Relaxed structures from a DFT study of interstitial O in amorphous In-Ga-Zn oxide (In:Ga:Zn = 1:3:2)

They can include metastable forms and reference structures, such as a clean host or a free molecule. Learned potentials proposed many of the starting structures, and made any amorphous part.

A periodic cell (Ga36In12O97Zn24), relaxed in r2SCAN:
169
Lattice="12.9295 0 0 0 12.9295 0 0 0 12.9295" pbc="T T T"
Ga 1.067 7.819 0.028
Ga 4.053 6.568 0.068
O 1.806 11.458 0.12
O 6.821 1.938 0.511
O 2.122 2.054 0.538
Ga 3.92 1.971 0.652
O 5.448 7.574 0.718
In 8.494 3.348 0.844
O 0.354 6.284 0.762
O 4.696 10.477 0.79
O 4.278 0.178 0.976
O 6.014 5.026 0.951
Ga 7.183 6.487 1.19
In 11.296 6.2 1.313
O 3.197 5.605 1.387
Ga 11.005 9.786 1.442
O 0.244 0.661 1.648
O 1.521 8.76 1.582
Ga 1.351 10.619 1.717
O 7.253 12.18 1.747
O 10.335 12.535 1.66
O 8.475 5.072 2.025
O 12.438 10.82 2.014
Ga 6.881 1.064 2.121
Ga 4.654 4.751 2.142
Zn 1.388 5.24 2.092
O 10.767 8.02 2.111
Ga 1.321 2.031 2.199
O 4.353 2.952 2.169
O 9.293 10.012 2.162
In 4.987 11.694 2.534
Ga 8.902 11.733 2.508
O 8.405 1.997 2.563
O 7.391 7.684 2.587
Ga 11.925 12.708 2.621
O 0.61 3.607 2.703
O 2.661 11.407 2.82
O 11.203 5.181 3.121
Ga 9.058 8.332 3.096
Ga 2.165 8.027 3.212
O 3.915 8.42 3.45
O 5.652 0.708 3.48
Zn 5.619 7.617 3.507
O 5.15 5.647 3.624
O 11.234 1.346 3.706
O 2.279 1.353 3.698
Ga 9.256 4.998 3.676
Zn 11.917 3.408 3.792
O 1.505 6.392 3.771
Zn 4.074 2.007 3.857
Ga 9.399 1.554 4.07
Ga 1.845 12.512 4.066
O 12.92 12.414 4.248
O 9.144 12.475 4.155
O 9.473 6.79 4.284
O 1.56 9.357 4.338
O 5.429 10.71 4.268
O 9.851 3.469 4.591
Zn 11.464 6.486 4.585
O 8.886 9.371 4.669
In 3.565 9.947 4.947
Zn 6.965 9.86 5.119
In 5.794 4.608 5.221
O 7.844 4.913 5.217
O 6.414 7.962 5.314
Ga 12.12 0.788 5.41
Zn 6.273 1.173 5.358
O 4.962 2.739 5.406
O 8.12 1.684 5.462
Ga 1.445 5.8 5.538
O 12.423 2.696 5.635
Zn 7.98 6.89 5.599
O 2.727 11.885 5.559
O 12.582 5.33 5.749
Zn 0.408 9.027 5.746
O 11.63 8.06 5.755
Ga 9.415 11.812 5.87
O 2.378 4.349 6.142
Ga 9.968 8.843 6.064
Ga 8.509 3.356 6.16
O 7.682 11.267 6.304
O 10.614 0.249 6.364
O 0.66 0.613 6.63
O 3.827 8.912 6.702
O 10.409 10.488 6.709
In 1.337 2.606 6.767
Ga 11.621 3.954 6.839
O 1.252 7.265 6.751
Zn 5.203 7.611 6.847
O 5.133 5.582 6.896
Ga 1.492 11.937 6.983
O 8.968 7.698 7.088
O 0.515 10.402 7.082
O 5.904 0.546 7.173
Zn 3.953 3.935 7.283
O 9.951 3.067 7.356
O 7.21 3.527 7.55
O 10.739 5.472 7.481
In 12.262 6.832 7.601
Zn 4.025 0.503 7.707
Ga 7.012 12.084 7.771
Zn 9.907 1.213 7.876
O 3.058 2.206 7.867
Zn 2.511 8.235 7.897
O 12.914 3.463 8.201
In 11.754 10.488 8.319
O 2.781 12.075 8.291
Zn 6.394 5.172 8.426
O 6.276 7.725 8.441
O 8.548 12.788 8.503
Zn 6.355 2.121 8.589
Zn 9.48 4.614 8.608
Ga 8.11 7.617 8.692
O 11.89 8.47 8.822
O 6.016 11.154 9.014
O 12.918 12.298 8.997
O 4.842 4.076 9.137
O 8.09 5.828 9.298
O 3.344 6.944 9.278
O 2.409 9.37 9.53
O 4.798 0.986 9.564
Zn 6.253 9.285 9.649
O 12.823 6.095 9.663
O 10.492 1.14 9.769
Ga 0.425 4.356 9.785
Ga 2.286 11.167 9.792
Ga 3.688 5.3 9.945
O 8.191 8.968 9.907
O 10.59 10.962 9.954
O 0.431 11.277 10.006
In 3.17 2.224 10.146
O 2.242 4.142 10.075
Ga 9.509 12.413 10.054
Ga 5.161 12.219 10.213
In 12.572 1.109 10.266
O 7.261 1.884 10.278
O 10.036 4.03 10.364
Ga 12.04 7.628 10.478
Ga 3.404 8.268 10.576
Zn 9.001 2.372 10.746
O 1.665 0.96 10.79
O 3.609 11.605 10.996
O 12.673 3.163 11.067
O 10.345 7.284 11.058
O 5.005 8.998 11.098
In 8.989 5.682 11.353
O 4.557 5.569 11.534
Zn 11.883 10.931 11.5
Ga 6.257 1.479 11.732
O 0.05 8.617 11.695
Ga 11.119 3.606 11.85
In 9.05 8.848 11.801
O 5.997 12.592 11.784
O 8.928 12.645 11.759
O 4.642 2.516 11.921
O 7.754 4.074 11.934
Zn 5.873 4.29 12.043
O 12.137 12.86 11.974
O 2.742 7.605 12.181
O 10.01 2.292 12.598
O 7.374 9.858 12.591
O 10.653 9.944 12.605
Zn 1.05 0.399 12.732
O 8.181 7.057 12.688
Zn 7.511 11.739 12.677
Zn 10.443 0.373 12.836
Ga 5.702 9.189 12.828
Ga 3.626 11.702 12.846
O 10.479 4.933 12.904

A periodic cell (Ga36In12O97Zn24), relaxed in HSE06:
169
Lattice="12.9295 0 0 0 12.9295 0 0 0 12.9295" pbc="T T T"
Ga 4.065 6.571 0.087
Ga 1.079 7.776 0.06
O 1.809 11.459 0.121
O 6.812 1.92 0.502
O 2.129 2.037 0.547
Ga 3.923 1.958 0.646
O 5.468 7.576 0.707
O 0.388 6.259 0.826
O 4.703 10.477 0.784
In 8.445 3.338 0.854
O 4.285 0.165 0.964
O 6.048 5.025 0.959
Ga 7.203 6.495 1.176
In 11.335 6.185 1.347
O 3.235 5.596 1.406
Ga 11.008 9.769 1.421
O 0.233 0.664 1.644
O 1.526 8.751 1.597
Ga 1.347 10.607 1.704
O 7.275 12.166 1.737
O 10.342 12.543 1.661
O 8.514 5.061 2.002
O 12.435 10.808 1.996
Ga 6.878 1.034 2.106
O 4.374 2.944 2.148
Ga 4.69 4.738 2.144
Zn 1.43 5.217 2.135
O 10.762 8.008 2.086
Ga 1.325 2.012 2.201
O 9.319 10.012 2.174
In 4.965 11.678 2.532
Ga 8.918 11.73 2.505
O 8.389 1.981 2.554
O 7.408 7.67 2.583
Ga 11.929 12.703 2.617
O 0.63 3.584 2.721
O 2.651 11.396 2.807
O 11.209 5.171 3.135
Ga 9.069 8.327 3.089
Ga 2.174 8.026 3.227
O 5.654 0.674 3.46
Zn 5.625 7.588 3.517
O 3.923 8.409 3.462
O 5.187 5.613 3.631
O 2.294 1.322 3.678
O 11.233 1.339 3.714
Ga 9.26 4.991 3.666
Zn 4.088 1.985 3.825
Zn 11.927 3.4 3.8
O 1.544 6.387 3.797
Ga 9.396 1.552 4.057
Ga 1.845 12.493 4.061
O 12.92 12.413 4.237
O 9.152 12.468 4.153
O 9.479 6.778 4.275
O 5.415 10.703 4.26
O 1.574 9.342 4.362
O 9.838 3.46 4.572
Zn 11.448 6.474 4.619
O 8.888 9.353 4.667
In 3.573 9.926 4.96
Zn 6.968 9.867 5.112
In 5.803 4.58 5.235
O 7.843 4.908 5.21
O 6.422 7.966 5.311
Ga 12.121 0.786 5.407
Zn 6.279 1.17 5.351
O 4.977 2.721 5.364
O 8.128 1.679 5.453
O 2.719 11.856 5.55
O 12.418 2.691 5.649
Ga 1.44 5.802 5.556
Zn 7.988 6.892 5.589
O 12.584 5.323 5.746
O 11.624 8.063 5.772
Zn 0.402 9.036 5.758
Ga 9.422 11.818 5.87
Ga 8.508 3.354 6.145
Ga 9.963 8.846 6.071
O 2.358 4.348 6.167
O 7.69 11.274 6.304
O 10.623 0.246 6.37
O 0.681 0.616 6.601
O 3.821 8.891 6.705
O 10.402 10.489 6.715
In 1.33 2.605 6.779
Ga 11.631 3.961 6.845
O 1.242 7.26 6.771
Zn 5.216 7.606 6.837
O 5.133 5.574 6.88
Ga 1.493 11.937 6.97
O 8.963 7.702 7.091
O 0.49 10.426 7.083
O 5.897 0.538 7.171
O 9.945 3.094 7.346
Zn 3.921 3.978 7.318
O 7.187 3.515 7.516
O 10.767 5.485 7.483
In 12.265 6.851 7.619
Zn 4.016 0.515 7.717
Ga 7.009 12.083 7.766
Zn 9.909 1.233 7.865
O 3.049 2.218 7.877
Zn 2.519 8.221 7.918
O 12.917 3.462 8.202
In 11.743 10.491 8.322
O 2.765 12.078 8.29
Zn 6.391 5.158 8.42
O 6.275 7.727 8.436
O 8.524 12.822 8.504
Zn 6.38 2.094 8.572
Zn 9.503 4.648 8.611
Ga 8.104 7.62 8.695
O 11.928 8.486 8.836
O 6.002 11.163 9.003
O 12.9 12.296 9.032
O 4.823 4.112 9.145
O 8.084 5.829 9.289
O 3.325 6.948 9.319
O 2.401 9.377 9.548
O 4.784 0.989 9.569
Zn 6.236 9.287 9.635
O 12.808 6.084 9.661
O 10.488 1.162 9.76
Ga 0.425 4.355 9.785
Ga 2.27 11.17 9.79
O 8.17 8.983 9.892
O 10.568 10.998 9.929
Ga 3.676 5.309 9.981
O 0.421 11.311 10.021
Ga 9.497 12.453 10.044
In 3.158 2.225 10.143
O 2.238 4.141 10.087
Ga 5.144 12.218 10.205
In 12.557 1.124 10.27
O 7.249 1.909 10.283
O 10.023 4.04 10.366
Ga 12.024 7.611 10.483
Ga 3.39 8.28 10.601
O 1.644 0.993 10.785
Zn 8.983 2.405 10.769
O 10.287 7.309 10.944
O 3.595 11.616 10.992
O 12.652 3.17 11.054
O 4.996 9.007 11.1
In 8.995 5.693 11.351
Zn 11.815 10.996 11.492
O 4.552 5.563 11.561
Ga 6.241 1.471 11.72
O 0.026 8.519 11.744
Ga 11.115 3.64 11.847
In 9.039 8.848 11.771
O 6.004 12.587 11.759
O 8.934 12.671 11.755
O 4.637 2.509 11.918
O 7.764 4.087 11.943
O 12.114 12.899 11.975
Zn 5.875 4.287 12.052
O 2.755 7.609 12.21
O 10.006 2.349 12.626
O 7.379 9.859 12.578
O 10.645 9.927 12.585
Zn 1.044 0.4 12.729
O 8.186 7.065 12.669
Zn 7.518 11.741 12.663
O 10.555 5.036 12.834
Ga 5.71 9.192 12.82
Ga 3.624 11.692 12.842
Zn 10.426 0.425 12.852

A periodic cell (Ga36In12O97Zn24, charge -1, net moment 1 μB), relaxed in r2SCAN:
169
Lattice="12.9295 0 0 0 12.9295 0 0 0 12.9295" pbc="T T T"
Ga 4.069 6.571 0.083
Ga 1.085 7.769 0.085
O 1.816 11.48 0.17
O 6.804 1.894 0.484
O 2.135 2.051 0.528
Ga 3.93 1.962 0.648
O 5.487 7.556 0.716
O 4.686 10.462 0.804
In 8.435 3.328 0.854
O 0.414 6.248 0.863
O 4.298 0.17 0.978
O 6.099 4.991 0.97
Ga 7.227 6.496 1.186
In 11.336 6.163 1.346
O 3.258 5.598 1.418
Ga 11.017 9.752 1.426
O 0.201 0.694 1.601
O 1.554 8.761 1.608
O 10.318 12.531 1.637
O 7.252 12.153 1.749
Ga 1.368 10.621 1.753
O 8.578 5.079 1.989
O 12.441 10.807 1.977
Ga 6.854 1.029 2.106
O 10.792 7.997 2.117
Ga 1.325 2.006 2.183
O 4.391 2.943 2.158
Ga 4.722 4.739 2.152
Zn 1.46 5.211 2.156
O 9.322 9.995 2.186
Ga 8.906 11.718 2.505
O 8.361 1.986 2.567
O 7.423 7.669 2.605
In 4.94 11.674 2.563
Ga 11.92 12.693 2.571
O 0.644 3.585 2.721
O 2.654 11.414 2.884
Ga 9.091 8.325 3.126
O 11.225 5.165 3.156
Ga 2.203 8.03 3.234
O 5.635 0.68 3.475
Zn 5.648 7.597 3.54
O 3.952 8.425 3.483
O 5.215 5.619 3.642
O 2.288 1.322 3.662
O 11.224 1.363 3.655
Ga 9.265 4.989 3.685
Zn 4.067 1.993 3.838
Zn 11.92 3.391 3.761
O 1.572 6.389 3.798
Ga 9.385 1.542 4.066
O 12.88 12.384 4.192
Ga 1.825 12.518 4.167
O 9.156 12.463 4.153
O 9.493 6.776 4.293
O 5.44 10.709 4.296
O 1.574 9.344 4.36
O 9.827 3.447 4.587
Zn 11.466 6.494 4.62
O 8.922 9.365 4.705
In 3.566 9.96 4.992
Zn 6.989 9.86 5.128
O 7.859 4.925 5.228
Ga 12.115 0.812 5.338
In 5.813 4.572 5.264
O 6.448 7.961 5.335
Zn 6.253 1.156 5.352
O 8.095 1.676 5.449
O 4.946 2.716 5.386
O 12.388 2.726 5.614
Ga 1.471 5.838 5.568
Zn 8.024 6.901 5.631
O 2.732 11.862 5.633
O 12.61 5.361 5.766
O 11.635 8.081 5.771
Zn 0.406 9.059 5.766
Ga 9.446 11.823 5.887
O 2.404 4.374 6.14
Ga 10.002 8.904 6.138
Ga 8.498 3.34 6.161
O 10.601 0.326 6.306
O 0.836 0.674 6.296
O 7.707 11.267 6.311
In 1.342 2.65 6.715
O 3.851 8.902 6.726
Ga 11.608 3.972 6.818
O 1.269 7.286 6.779
Zn 5.211 7.595 6.844
O 10.465 10.546 6.769
O 5.115 5.583 6.898
O 8.985 7.736 7.123
O 0.561 10.403 7.101
Ga 1.421 12.013 7.066
O 5.864 0.525 7.16
Zn 3.939 3.954 7.326
O 9.931 3.082 7.366
O 10.726 5.498 7.435
O 7.132 3.518 7.489
In 12.267 6.85 7.61
Zn 3.981 0.489 7.698
Ga 6.993 12.08 7.762
Zn 9.958 1.21 7.891
O 3.035 2.217 7.874
Zn 2.502 8.288 7.921
O 12.918 3.479 8.152
Zn 6.384 5.187 8.435
In 11.867 10.575 8.434
O 2.708 12.129 8.377
O 6.275 7.678 8.451
O 12.744 12.654 8.464
O 8.506 12.827 8.495
Zn 6.339 2.102 8.567
Zn 9.51 4.645 8.608
Ga 8.118 7.619 8.723
O 11.949 8.493 8.834
O 5.971 11.138 8.98
O 4.836 4.1 9.154
O 8.09 5.815 9.292
O 3.318 6.944 9.319
O 2.435 9.402 9.536
O 4.778 0.974 9.563
Zn 6.2 9.269 9.618
O 12.782 6.05 9.656
O 10.435 1.153 9.796
Ga 0.409 4.313 9.768
O 8.13 9.003 9.9
Ga 2.132 11.195 9.865
Ga 3.669 5.299 9.977
O 10.516 10.981 9.97
In 3.133 2.192 10.146
O 2.229 4.125 10.089
O 0.334 11.154 10.116
Ga 9.451 12.433 10.056
In 12.568 0.966 10.173
Ga 5.082 12.18 10.181
O 7.228 1.925 10.268
O 10.035 4.021 10.35
Ga 12.023 7.601 10.47
Ga 3.383 8.288 10.597
Zn 8.979 2.385 10.745
O 1.656 0.893 10.786
O 10.261 7.326 10.878
O 12.66 3.071 10.995
O 3.559 11.573 11.007
O 5.005 8.985 11.113
In 9.028 5.683 11.356
Zn 11.868 10.95 11.501
O 4.552 5.542 11.567
Ga 6.226 1.441 11.696
O 5.962 12.554 11.742
Ga 11.143 3.576 11.815
O 12.922 8.472 11.782
In 9.046 8.874 11.76
O 8.867 12.699 11.764
O 4.633 2.506 11.912
O 7.772 4.085 11.932
Zn 5.886 4.274 12.039
O 12.094 12.895 11.972
O 2.756 7.61 12.215
O 9.997 2.338 12.629
O 7.382 9.857 12.617
O 10.648 9.939 12.595
Zn 1.022 0.399 12.707
O 8.231 7.067 12.691
Zn 7.482 11.741 12.674
Zn 10.408 0.408 12.821
O 10.629 5.023 12.78
Ga 5.708 9.188 12.836
Ga 3.63 11.7 12.847

A periodic cell (Ga36In12O97Zn24, charge -1, net moment 1 μB), relaxed in HSE06:
169
Lattice="12.9295 0 0 0 12.9295 0 0 0 12.9295" pbc="T T T"
Ga 4.078 6.574 0.097
Ga 1.095 7.75 0.096
O 1.817 11.478 0.171
O 6.799 1.89 0.485
O 2.135 2.041 0.539
Ga 3.926 1.954 0.645
O 5.491 7.569 0.71
O 4.695 10.473 0.798
In 8.425 3.315 0.856
O 0.423 6.24 0.885
O 4.294 0.163 0.969
O 6.081 5.014 0.972
Ga 7.229 6.496 1.18
In 11.354 6.162 1.349
O 3.265 5.604 1.43
Ga 11.016 9.747 1.412
O 0.199 0.693 1.607
O 1.553 8.753 1.614
O 10.329 12.533 1.643
Ga 1.363 10.611 1.742
O 7.278 12.148 1.74
O 8.558 5.053 1.986
O 12.44 10.796 1.974
Ga 6.862 1.009 2.096
O 4.389 2.945 2.142
O 10.778 7.99 2.088
Ga 1.326 1.996 2.189
Ga 4.721 4.737 2.157
Zn 1.468 5.203 2.175
O 9.341 9.999 2.198
Ga 8.921 11.719 2.507
O 8.366 1.967 2.555
O 7.431 7.662 2.598
In 4.92 11.667 2.559
Ga 11.926 12.689 2.576
O 0.653 3.572 2.733
O 2.647 11.405 2.869
O 11.218 5.164 3.145
Ga 9.093 8.322 3.117
Ga 2.204 8.028 3.241
O 5.642 0.658 3.457
Zn 5.646 7.581 3.543
O 3.949 8.419 3.484
O 2.303 1.302 3.648
O 5.222 5.601 3.649
O 11.227 1.356 3.67
Ga 9.264 4.984 3.67
Zn 4.083 1.98 3.812
Zn 11.925 3.393 3.772
O 1.588 6.387 3.814
Ga 9.388 1.541 4.056
O 12.886 12.386 4.191
Ga 1.828 12.506 4.152
O 9.164 12.457 4.156
O 9.492 6.766 4.279
O 5.425 10.705 4.283
O 1.581 9.331 4.372
O 9.821 3.447 4.569
Zn 11.45 6.486 4.631
O 8.921 9.347 4.703
In 3.57 9.941 4.993
Zn 6.989 9.869 5.123
O 7.856 4.918 5.227
Ga 12.12 0.81 5.343
Zn 6.263 1.159 5.348
O 4.97 2.711 5.349
In 5.819 4.561 5.263
O 6.452 7.966 5.326
O 8.107 1.678 5.441
O 12.391 2.72 5.628
Ga 1.456 5.833 5.575
Zn 8.029 6.906 5.617
O 2.726 11.839 5.613
O 12.601 5.351 5.751
O 11.63 8.079 5.781
Zn 0.399 9.065 5.77
Ga 9.455 11.824 5.889
Ga 8.504 3.341 6.148
Ga 9.998 8.903 6.14
O 2.383 4.372 6.158
O 10.614 0.315 6.317
O 0.842 0.673 6.3
O 7.715 11.272 6.314
In 1.339 2.643 6.729
O 3.838 8.874 6.711
Ga 11.623 3.978 6.826
O 1.253 7.273 6.792
Zn 5.228 7.595 6.838
O 10.461 10.54 6.772
O 5.131 5.573 6.887
Ga 1.435 12.007 7.043
O 8.983 7.732 7.121
O 0.537 10.426 7.092
O 5.866 0.521 7.162
Zn 3.915 3.991 7.347
O 9.936 3.101 7.353
O 7.142 3.501 7.484
O 10.757 5.503 7.456
In 12.267 6.865 7.625
Zn 3.98 0.501 7.711
Ga 6.996 12.079 7.762
Zn 9.955 1.226 7.883
O 3.033 2.228 7.88
Zn 2.515 8.26 7.933
O 0 3.486 8.153
Zn 6.391 5.156 8.43
O 6.281 7.708 8.443
In 11.868 10.573 8.438
O 2.704 12.124 8.366
O 12.738 12.669 8.488
O 8.492 12.85 8.5
Zn 6.37 2.072 8.56
Zn 9.524 4.659 8.614
Ga 8.113 7.619 8.719
O 11.953 8.496 8.849
O 5.973 11.153 8.985
O 4.82 4.128 9.158
O 8.087 5.819 9.286
O 3.312 6.943 9.346
O 2.439 9.399 9.54
O 4.767 0.976 9.568
Zn 6.211 9.28 9.624
O 12.784 6.049 9.659
O 10.437 1.166 9.79
Ga 0.412 4.317 9.771
O 8.138 8.993 9.903
O 10.515 11.006 9.947
Ga 2.123 11.186 9.852
Ga 3.662 5.303 10.004
Ga 9.454 12.453 10.047
In 3.127 2.196 10.142
O 2.228 4.124 10.099
O 0.329 11.174 10.101
In 12.561 0.979 10.191
Ga 5.072 12.183 10.182
O 7.219 1.944 10.283
O 10.014 4.027 10.362
Ga 12.016 7.588 10.479
Ga 3.383 8.294 10.61
O 1.641 0.933 10.787
Zn 8.977 2.382 10.761
O 10.252 7.318 10.873
O 12.638 3.086 10.987
O 3.545 11.585 11.001
O 5.002 8.997 11.114
In 9.022 5.684 11.361
Zn 11.849 10.971 11.483
O 4.544 5.541 11.585
Ga 6.216 1.439 11.698
O 5.965 12.557 11.731
Ga 11.132 3.597 11.817
O 12.913 8.425 11.805
In 9.043 8.859 11.759
O 8.875 12.71 11.755
O 4.629 2.499 11.913
O 7.77 4.098 11.955
O 12.087 12.908 11.971
Zn 5.879 4.27 12.056
O 2.765 7.613 12.228
O 9.998 2.358 12.64
O 7.386 9.855 12.601
O 10.643 9.93 12.583
Zn 1.019 0.399 12.711
O 8.224 7.064 12.683
Zn 7.489 11.741 12.662
Zn 10.404 0.423 12.831
O 10.648 5.055 12.769
Ga 5.713 9.194 12.831
Ga 3.626 11.694 12.842

A periodic cell (Ga36In12O97Zn24, charge -2), relaxed in r2SCAN:
169
Lattice="12.9295 0 0 0 12.9295 0 0 0 12.9295" pbc="T T T"
Ga 4.072 6.589 0.079
Ga 1.089 7.772 0.154
O 1.796 11.473 0.151
O 6.817 1.873 0.453
O 2.146 2.145 0.552
Ga 3.934 1.987 0.662
O 5.481 7.573 0.729
In 8.41 3.337 0.834
O 4.651 10.479 0.801
O 4.278 0.183 0.942
O 6.115 5 0.943
O 0.454 6.23 0.899
Ga 7.242 6.499 1.162
In 11.368 6.17 1.334
Ga 11.013 9.772 1.309
O 3.289 5.593 1.416
O 0.228 0.711 1.598
O 10.318 12.574 1.617
O 1.557 8.755 1.67
Ga 1.361 10.621 1.739
O 7.279 12.154 1.74
O 12.43 10.808 1.897
O 8.576 5.081 1.976
O 10.794 8.025 2.032
Ga 6.875 1.025 2.085
Ga 4.76 4.74 2.143
O 9.334 10.012 2.122
Ga 1.333 2.03 2.196
O 4.462 2.941 2.165
Zn 1.506 5.2 2.189
O 8.382 1.99 2.546
Ga 8.932 11.727 2.5
Ga 11.932 12.696 2.538
O 7.448 7.682 2.572
In 4.91 11.69 2.555
O 0.669 3.597 2.771
O 2.649 11.395 2.859
O 11.209 5.188 3.119
Ga 9.119 8.34 3.072
Ga 2.214 7.995 3.277
O 3.978 8.377 3.446
O 5.658 0.657 3.45
Zn 5.687 7.57 3.519
O 2.373 1.277 3.558
O 5.285 5.592 3.641
O 11.282 1.337 3.667
Ga 9.304 4.984 3.657
Zn 4.094 1.999 3.849
O 1.656 6.34 3.839
Zn 12.017 3.498 3.902
Ga 9.446 1.547 4.024
O 12.899 12.306 4.127
O 5.507 10.653 4.227
Ga 1.851 12.534 4.162
O 9.194 12.458 4.155
O 9.493 6.791 4.261
O 1.624 9.291 4.437
O 9.891 3.443 4.559
Zn 11.432 6.551 4.639
O 8.966 9.37 4.654
In 3.665 9.868 4.959
Zn 7.053 9.837 5.073
O 7.92 4.893 5.248
Ga 12.196 0.758 5.309
Zn 6.306 1.123 5.328
In 5.875 4.513 5.252
O 6.461 7.947 5.32
O 8.153 1.661 5.41
O 5.01 2.672 5.376
O 12.577 5.254 5.486
O 2.909 11.771 5.52
Ga 1.45 5.707 5.588
Zn 8.037 6.874 5.613
O 12.416 2.651 5.718
O 11.644 8.105 5.828
Zn 0.402 9.06 5.798
Ga 9.466 11.892 5.919
O 1.062 0.567 6.043
Ga 9.993 8.919 6.129
Ga 8.605 3.292 6.165
O 2.347 4.242 6.173
O 10.694 0.304 6.349
O 7.752 11.221 6.317
Ga 11.675 4.112 6.746
O 3.84 8.812 6.713
O 1.232 7.199 6.803
Zn 5.227 7.513 6.827
O 10.455 10.558 6.775
O 5.194 5.505 6.897
Ga 1.65 11.942 6.881
O 5.841 0.425 7.088
In 1.185 2.489 7.062
O 8.923 7.791 7.1
O 0.506 10.541 7.05
O 10.077 3.184 7.343
Zn 3.874 3.973 7.34
O 10.753 5.662 7.344
O 7.268 3.382 7.515
Ga 6.886 11.926 7.732
Zn 4.04 0.584 7.777
In 12.331 6.871 7.78
Zn 10.793 1.439 7.939
Zn 2.503 8.241 7.929
O 3.034 2.236 7.992
O 0.128 4.119 8.049
O 12.728 1.327 8.26
In 11.847 10.597 8.413
O 2.687 12.187 8.352
Zn 6.846 1.731 8.476
Zn 6.432 4.955 8.452
O 6.218 7.689 8.451
O 8.134 0.006 8.611
Zn 9.6 4.739 8.557
Ga 8.048 7.621 8.693
O 12.021 8.582 8.923
O 5.804 11.036 8.923
O 4.773 4.151 9.169
O 8.094 5.81 9.235
O 3.253 7.013 9.36
O 2.283 9.451 9.535
O 4.824 0.93 9.618
Zn 6.119 9.224 9.63
O 10.356 1.215 9.828
Ga 0.442 4.44 9.838
O 12.789 6.183 9.846
O 10.459 11.162 9.833
Ga 2.036 11.278 9.845
O 8.068 9.017 9.87
O 0.22 11.508 9.936
Ga 3.665 5.37 9.991
Ga 9.323 12.58 9.98
In 12.692 0.977 10.238
In 3.213 2.255 10.199
O 2.243 4.188 10.186
Ga 5.041 12.122 10.177
O 7.206 2.091 10.328
O 10.069 4.099 10.311
Ga 12.005 7.716 10.591
Ga 3.28 8.381 10.62
Zn 8.995 2.473 10.709
O 10.221 7.418 10.831
O 1.787 0.897 10.896
O 12.69 3.146 10.995
O 3.51 11.509 10.986
O 4.933 8.999 11.134
In 9.045 5.737 11.322
Zn 11.764 11.118 11.402
O 4.588 5.599 11.559
Ga 6.197 1.417 11.656
In 8.978 8.915 11.731
O 5.954 12.523 11.719
Ga 11.159 3.634 11.789
O 8.856 12.714 11.756
O 4.651 2.542 11.931
O 7.801 4.164 11.936
O 12.097 0.045 12.011
Zn 5.905 4.289 11.995
O 12.865 8.543 11.95
O 2.73 7.628 12.234
O 10.591 10.029 12.489
O 10.013 2.413 12.625
O 7.333 9.877 12.603
Zn 1.069 0.433 12.747
O 10.68 5.127 12.7
O 8.216 7.101 12.662
Zn 7.489 11.76 12.677
Zn 10.37 0.474 12.799
Ga 5.669 9.204 12.846
Ga 3.604 11.71 12.822
